Relaxed structures from a DFT study of the Si adatom on Ni/Si-terminated MnP-type NiSi(010)

They can include metastable forms and reference structures, such as a clean host or a free molecule. Learned potentials proposed many of the starting structures, and made any amorphous part.

A slab (Ni48Si49), relaxed in r2SCAN with the first 48 atoms held:
97
Lattice="10.2218 5.5701 0 0 11.1402 0 0 0 23" pbc="T T F"
Ni 0.039 1.733 6.5
Si 3.469 3.249 6.5
Si 0.914 5.106 6.5
Si 6.025 5.106 6.5
Ni 2.595 6.622 6.5
Ni 7.706 6.622 6.5
Ni 0.039 7.303 6.5
Ni 5.15 7.303 6.5
Si 3.469 8.819 6.5
Si 8.58 8.819 6.5
Si 0.914 10.676 6.5
Si 6.025 10.676 6.5
Ni 2.595 12.192 6.5
Ni 7.706 12.193 6.5
Ni 5.15 12.873 6.5
Si 8.58 14.389 6.5
Si 1.642 2.321 8.172
Ni 5.072 3.837 8.172
Ni 2.516 4.518 8.172
Ni 7.627 4.518 8.172
Si 4.197 6.034 8.172
Si 9.308 6.034 8.172
Si 1.642 7.891 8.172
Si 6.753 7.891 8.172
Ni 5.072 9.407 8.172
Ni 10.183 9.407 8.172
Ni 2.516 10.088 8.172
Ni 7.627 10.088 8.172
Si 4.197 11.604 8.172
Si 9.308 11.604 8.172
Si 6.753 13.461 8.172
Ni 10.183 14.978 8.172
Ni 0.039 1.733 9.844
Si 3.469 3.249 9.844
Si 0.914 5.106 9.844
Si 6.025 5.106 9.844
Ni 2.595 6.622 9.844
Ni 7.706 6.622 9.844
Ni 0.039 7.303 9.844
Ni 5.15 7.303 9.844
Si 3.469 8.819 9.844
Si 8.58 8.819 9.844
Si 0.914 10.676 9.844
Si 6.025 10.676 9.844
Ni 2.595 12.192 9.844
Ni 7.706 12.193 9.844
Ni 5.15 12.873 9.844
Si 8.58 14.389 9.844
Si 1.643 2.346 11.478
Ni 5.085 3.846 11.526
Ni 2.536 4.539 11.454
Si 9.253 6.04 11.515
Si 4.234 6.057 11.54
Si 1.62 7.942 11.467
Ni 5.07 9.408 11.517
Ni 10.161 9.397 11.495
Ni 2.509 10.1 11.48
Ni 7.625 10.08 11.522
Si 4.217 11.586 11.497
Si 9.307 11.605 11.545
Si 6.769 13.442 11.542
Ni 10.15 14.978 11.486
Ni 7.607 4.5 11.561
Si 6.725 7.868 11.564
Ni 2.601 6.717 13.046
Ni 0.045 1.746 13.087
Si 3.415 3.2 13.084
Si 1.035 5.068 13.079
Si 0.89 10.714 13.11
Ni 2.608 12.188 13.072
Ni 0.076 7.243 13.233
Si 8.614 8.828 13.232
Si 3.444 8.876 13.215
Si 6.054 10.686 13.194
Ni 5.149 12.864 13.164
Si 8.63 14.34 13.208
Si 5.946 5.09 13.298
Ni 7.661 6.66 13.257
Ni 5.089 7.255 13.327
Ni 7.732 12.208 13.268
Ni 0.203 3.757 14.671
Ni 7.653 4.555 14.659
Ni 5.013 9.449 14.714
Ni 7.618 10.103 14.737
Ni 2.412 10.279 14.749
Si 6.712 13.667 14.747
Ni 10.154 15.038 14.676
Ni 4.771 3.758 14.776
Si 3.858 5.857 14.814
Si 6.746 8.038 14.812
Si 1.684 8.089 14.847
Si 4.242 11.556 14.777
Si 9.378 6.029 14.867
Si 9.408 11.402 14.864
Si 1.384 1.49 15.056
Ni 1.517 5.866 15.156
Si 2.445 3.743 15.331

A slab (Ni48Si49), relaxed in r2SCAN with the first 48 atoms held:
97
Lattice="10.2218 5.5701 0 0 11.1402 0 0 0 23" pbc="T T F"
Ni 0.039 1.733 6.5
Si 3.469 3.249 6.5
Si 0.914 5.106 6.5
Si 6.025 5.106 6.5
Ni 2.595 6.622 6.5
Ni 7.706 6.622 6.5
Ni 0.039 7.303 6.5
Ni 5.15 7.303 6.5
Si 3.469 8.819 6.5
Si 8.58 8.819 6.5
Si 0.914 10.676 6.5
Si 6.025 10.676 6.5
Ni 2.595 12.192 6.5
Ni 7.706 12.193 6.5
Ni 5.15 12.873 6.5
Si 8.58 14.389 6.5
Si 1.642 2.321 8.172
Ni 5.072 3.837 8.172
Ni 2.516 4.518 8.172
Ni 7.627 4.518 8.172
Si 4.197 6.034 8.172
Si 9.308 6.034 8.172
Si 1.642 7.891 8.172
Si 6.753 7.891 8.172
Ni 5.072 9.407 8.172
Ni 10.183 9.407 8.172
Ni 2.516 10.088 8.172
Ni 7.627 10.088 8.172
Si 4.197 11.604 8.172
Si 9.308 11.604 8.172
Si 6.753 13.461 8.172
Ni 10.183 14.978 8.172
Ni 0.039 1.733 9.844
Si 3.469 3.249 9.844
Si 0.914 5.106 9.844
Si 6.025 5.106 9.844
Ni 2.595 6.622 9.844
Ni 7.706 6.622 9.844
Ni 0.039 7.303 9.844
Ni 5.15 7.303 9.844
Si 3.469 8.819 9.844
Si 8.58 8.819 9.844
Si 0.914 10.676 9.844
Si 6.025 10.676 9.844
Ni 2.595 12.192 9.844
Ni 7.706 12.193 9.844
Ni 5.15 12.873 9.844
Si 8.58 14.389 9.844
Si 1.674 2.314 11.54
Ni 5.076 3.83 11.505
Ni 2.503 4.517 11.494
Ni 7.615 4.514 11.5
Si 4.203 6.015 11.508
Si 9.292 6.016 11.486
Si 1.637 7.888 11.514
Si 6.759 7.897 11.518
Ni 5.063 9.42 11.522
Ni 10.182 9.402 11.497
Ni 2.518 10.089 11.514
Ni 7.606 10.1 11.49
Si 4.181 11.627 11.55
Si 9.295 11.586 11.506
Si 6.735 13.446 11.53
Ni 10.179 14.976 11.492
Ni 0.025 1.735 13.086
Si 3.494 3.271 13.132
Ni 0.022 7.265 13.135
Ni 5.167 7.276 13.144
Si 0.925 5.071 13.218
Si 6.052 5.121 13.196
Ni 2.581 6.581 13.157
Ni 7.74 6.654 13.187
Si 3.458 8.744 13.16
Si 8.576 8.832 13.155
Si 0.92 10.715 13.158
Si 6.029 10.693 13.207
Ni 7.688 12.224 13.202
Si 8.601 14.391 13.16
Ni 2.608 12.244 13.31
Ni 5.149 12.857 13.251
Ni 7.675 4.587 14.695
Si 4.195 5.964 14.75
Ni 5.055 9.299 14.661
Ni 10.094 9.439 14.725
Ni 2.429 9.974 14.662
Ni 7.601 10.086 14.714
Ni 10.17 14.973 14.666
Ni 5.051 3.849 14.794
Ni 2.514 4.409 14.77
Si 1.606 7.869 14.797
Si 6.821 7.948 14.809
Si 9.312 11.578 14.82
Si 6.868 13.645 14.807
Si 9.456 6.003 14.864
Si 4.198 11.314 14.869
Si 1.309 2.213 14.991
Si 3.613 2.298 15.563

A slab (Ni48Si49), relaxed in r2SCAN with the first 48 atoms held:
97
Lattice="10.2218 5.5701 0 0 11.1402 0 0 0 23" pbc="T T F"
Ni 0.039 1.733 6.5
Si 3.469 3.249 6.5
Si 0.914 5.106 6.5
Si 6.025 5.106 6.5
Ni 2.595 6.622 6.5
Ni 7.706 6.622 6.5
Ni 0.039 7.303 6.5
Ni 5.15 7.303 6.5
Si 3.469 8.819 6.5
Si 8.58 8.819 6.5
Si 0.914 10.676 6.5
Si 6.025 10.676 6.5
Ni 2.595 12.192 6.5
Ni 7.706 12.193 6.5
Ni 5.15 12.873 6.5
Si 8.58 14.389 6.5
Si 1.642 2.321 8.172
Ni 5.072 3.837 8.172
Ni 2.516 4.518 8.172
Ni 7.627 4.518 8.172
Si 4.197 6.034 8.172
Si 9.308 6.034 8.172
Si 1.642 7.891 8.172
Si 6.753 7.891 8.172
Ni 5.072 9.407 8.172
Ni 10.183 9.407 8.172
Ni 2.516 10.088 8.172
Ni 7.627 10.088 8.172
Si 4.197 11.604 8.172
Si 9.308 11.604 8.172
Si 6.753 13.461 8.172
Ni 10.183 14.978 8.172
Ni 0.039 1.733 9.844
Si 3.469 3.249 9.844
Si 0.914 5.106 9.844
Si 6.025 5.106 9.844
Ni 2.595 6.622 9.844
Ni 7.706 6.622 9.844
Ni 0.039 7.303 9.844
Ni 5.15 7.303 9.844
Si 3.469 8.819 9.844
Si 8.58 8.819 9.844
Si 0.914 10.676 9.844
Si 6.025 10.676 9.844
Ni 2.595 12.192 9.844
Ni 7.706 12.193 9.844
Ni 5.15 12.873 9.844
Si 8.58 14.389 9.844
Ni 5.061 3.832 11.503
Ni 2.51 4.488 11.517
Ni 7.627 4.532 11.488
Si 4.206 6.007 11.503
Si 9.326 6.045 11.533
Si 1.635 7.923 11.488
Si 6.747 7.902 11.506
Ni 5.059 9.418 11.511
Ni 10.185 9.391 11.497
Ni 2.507 10.1 11.504
Ni 7.616 10.087 11.491
Si 4.17 11.625 11.541
Si 9.296 11.59 11.489
Si 6.741 13.479 11.504
Ni 10.173 14.996 11.497
Si 1.654 2.287 11.559
Si 0.876 5.15 13.143
Ni 2.588 6.613 13.078
Ni 0.016 7.311 13.111
Ni 7.698 12.226 13.133
Ni 0.048 1.72 13.229
Si 3.471 3.231 13.221
Si 6.042 5.113 13.174
Ni 7.704 6.634 13.152
Ni 5.158 7.284 13.155
Si 3.461 8.78 13.164
Si 8.6 8.805 13.167
Si 0.956 10.662 13.227
Si 6.02 10.716 13.158
Ni 5.155 12.865 13.197
Si 8.581 14.402 13.17
Ni 2.612 12.202 13.284
Ni 2.45 4.601 14.644
Ni 5.064 9.392 14.635
Ni 5.052 3.862 14.703
Ni 7.598 4.515 14.714
Si 1.649 7.877 14.734
Ni 10.111 9.5 14.699
Ni 7.602 10.108 14.657
Ni 10.153 14.939 14.72
Si 9.306 5.935 14.779
Si 4.205 5.969 14.754
Si 6.795 7.98 14.765
Ni 2.495 9.968 14.773
Si 9.29 11.617 14.795
Si 6.789 13.545 14.791
Si 1.613 2.515 14.878
Si 4.346 11.518 14.933
Si 2.361 11.811 16.048

A slab (Ni48Si49), relaxed in r2SCAN with the first 48 atoms held:
97
Lattice="10.2218 5.5701 0 0 11.1402 0 0 0 23" pbc="T T F"
Ni 0.039 1.733 6.5
Si 3.469 3.249 6.5
Si 0.914 5.106 6.5
Si 6.025 5.106 6.5
Ni 2.595 6.622 6.5
Ni 7.706 6.622 6.5
Ni 0.039 7.303 6.5
Ni 5.15 7.303 6.5
Si 3.469 8.819 6.5
Si 8.58 8.819 6.5
Si 0.914 10.676 6.5
Si 6.025 10.676 6.5
Ni 2.595 12.192 6.5
Ni 7.706 12.193 6.5
Ni 5.15 12.873 6.5
Si 8.58 14.389 6.5
Si 1.642 2.321 8.172
Ni 5.072 3.837 8.172
Ni 2.516 4.518 8.172
Ni 7.627 4.518 8.172
Si 4.197 6.034 8.172
Si 9.308 6.034 8.172
Si 1.642 7.891 8.172
Si 6.753 7.891 8.172
Ni 5.072 9.407 8.172
Ni 10.183 9.407 8.172
Ni 2.516 10.088 8.172
Ni 7.627 10.088 8.172
Si 4.197 11.604 8.172
Si 9.308 11.604 8.172
Si 6.753 13.461 8.172
Ni 10.183 14.978 8.172
Ni 0.039 1.733 9.844
Si 3.469 3.249 9.844
Si 0.914 5.106 9.844
Si 6.025 5.106 9.844
Ni 2.595 6.622 9.844
Ni 7.706 6.622 9.844
Ni 0.039 7.303 9.844
Ni 5.15 7.303 9.844
Si 3.469 8.819 9.844
Si 8.58 8.819 9.844
Si 0.914 10.676 9.844
Si 6.025 10.676 9.844
Ni 2.595 12.192 9.844
Ni 7.706 12.193 9.844
Ni 5.15 12.873 9.844
Si 8.58 14.389 9.844
Si 1.629 2.317 11.514
Ni 5.064 3.848 11.538
Ni 2.51 4.519 11.514
Ni 7.622 4.524 11.495
Si 4.19 6.03 11.512
Si 9.303 6.031 11.517
Si 1.642 7.892 11.523
Si 6.763 7.903 11.509
Ni 5.065 9.399 11.492
Ni 10.176 9.407 11.498
Ni 2.503 10.091 11.495
Ni 7.624 10.089 11.495
Si 4.189 11.587 11.505
Si 9.319 11.592 11.516
Si 6.755 13.474 11.507
Ni 10.176 14.977 11.502
Ni 5.156 7.313 13.146
Ni 7.707 12.197 13.144
Ni 5.153 12.846 13.137
Ni 0.019 1.718 13.178
Si 3.46 3.219 13.17
Si 0.939 5.102 13.201
Si 6.028 5.147 13.19
Ni 2.598 6.638 13.201
Ni 7.703 6.647 13.182
Ni 0.035 7.284 13.177
Si 3.475 8.827 13.177
Si 8.596 8.831 13.189
Si 0.908 10.687 13.188
Si 6.031 10.681 13.169
Ni 2.582 12.204 13.179
Si 8.578 14.373 13.18
Ni 5.049 3.791 14.684
Ni 7.57 4.488 14.71
Ni 5.042 9.41 14.702
Ni 10.162 9.415 14.719
Ni 2.481 10.1 14.7
Ni 7.594 10.109 14.709
Ni 10.132 14.981 14.705
Si 1.626 2.381 14.793
Ni 2.549 4.471 14.771
Si 9.298 5.945 14.799
Si 4.203 6.156 14.843
Si 1.641 7.998 14.78
Si 6.781 7.996 14.786
Si 4.225 11.522 14.776
Si 9.323 11.531 14.794
Si 6.772 13.486 14.788
Si 4.143 4.658 16.559

A slab (Ni48Si49), relaxed in r2SCAN with the first 48 atoms held:
97
Lattice="10.2218 5.5701 0 0 11.1402 0 0 0 23" pbc="T T F"
Ni 0.039 1.733 6.5
Si 3.469 3.249 6.5
Si 0.914 5.106 6.5
Si 6.025 5.106 6.5
Ni 2.595 6.622 6.5
Ni 7.706 6.622 6.5
Ni 0.039 7.303 6.5
Ni 5.15 7.303 6.5
Si 3.469 8.819 6.5
Si 8.58 8.819 6.5
Si 0.914 10.676 6.5
Si 6.025 10.676 6.5
Ni 2.595 12.192 6.5
Ni 7.706 12.193 6.5
Ni 5.15 12.873 6.5
Si 8.58 14.389 6.5
Si 1.642 2.321 8.172
Ni 5.072 3.837 8.172
Ni 2.516 4.518 8.172
Ni 7.627 4.518 8.172
Si 4.197 6.034 8.172
Si 9.308 6.034 8.172
Si 1.642 7.891 8.172
Si 6.753 7.891 8.172
Ni 5.072 9.407 8.172
Ni 10.183 9.407 8.172
Ni 2.516 10.088 8.172
Ni 7.627 10.088 8.172
Si 4.197 11.604 8.172
Si 9.308 11.604 8.172
Si 6.753 13.461 8.172
Ni 10.183 14.978 8.172
Ni 0.039 1.733 9.844
Si 3.469 3.249 9.844
Si 0.914 5.106 9.844
Si 6.025 5.106 9.844
Ni 2.595 6.622 9.844
Ni 7.706 6.622 9.844
Ni 0.039 7.303 9.844
Ni 5.15 7.303 9.844
Si 3.469 8.819 9.844
Si 8.58 8.819 9.844
Si 0.914 10.676 9.844
Si 6.025 10.676 9.844
Ni 2.595 12.192 9.844
Ni 7.706 12.193 9.844
Ni 5.15 12.873 9.844
Si 8.58 14.389 9.844
Si 1.625 2.298 11.55
Ni 5.051 3.825 11.49
Ni 2.507 4.505 11.522
Ni 7.626 4.523 11.497
Si 4.203 6.029 11.518
Si 9.34 6.041 11.54
Si 1.648 7.91 11.509
Si 6.737 7.91 11.486
Ni 5.06 9.412 11.5
Ni 10.184 9.406 11.514
Ni 2.521 10.096 11.504
Ni 7.624 10.089 11.492
Si 4.179 11.619 11.53
Si 9.304 11.608 11.515
Si 6.74 13.48 11.506
Ni 10.169 14.977 11.494
Ni 2.611 6.65 13.146
Ni 7.691 6.619 13.085
Si 0.939 10.655 13.131
Ni 7.689 12.23 13.135
Si 3.475 3.231 13.207
Si 6.02 5.093 13.155
Si 0.903 5.181 13.161
Ni 0.025 7.345 13.158
Ni 5.184 7.272 13.188
Si 3.496 8.805 13.196
Si 8.586 8.78 13.157
Si 6.046 10.675 13.16
Ni 2.593 12.209 13.25
Ni 5.133 12.841 13.201
Si 8.592 14.425 13.218
Ni 0.051 1.681 13.311
Ni 5.046 3.838 14.714
Ni 7.538 4.487 14.725
Ni 2.5 4.625 14.66
Si 1.639 7.964 14.75
Ni 5.12 9.34 14.696
Ni 10.094 9.52 14.662
Ni 7.615 10.092 14.665
Si 4.266 5.976 14.809
Ni 2.496 10.077 14.793
Si 4.312 11.422 14.808
Si 9.271 11.626 14.797
Si 6.757 13.487 14.821
Ni 10.181 15.09 14.771
Si 1.642 2.611 14.87
Si 6.901 7.922 14.864
Si 8.97 6.148 14.993
Si 1.055 11.627 15.56
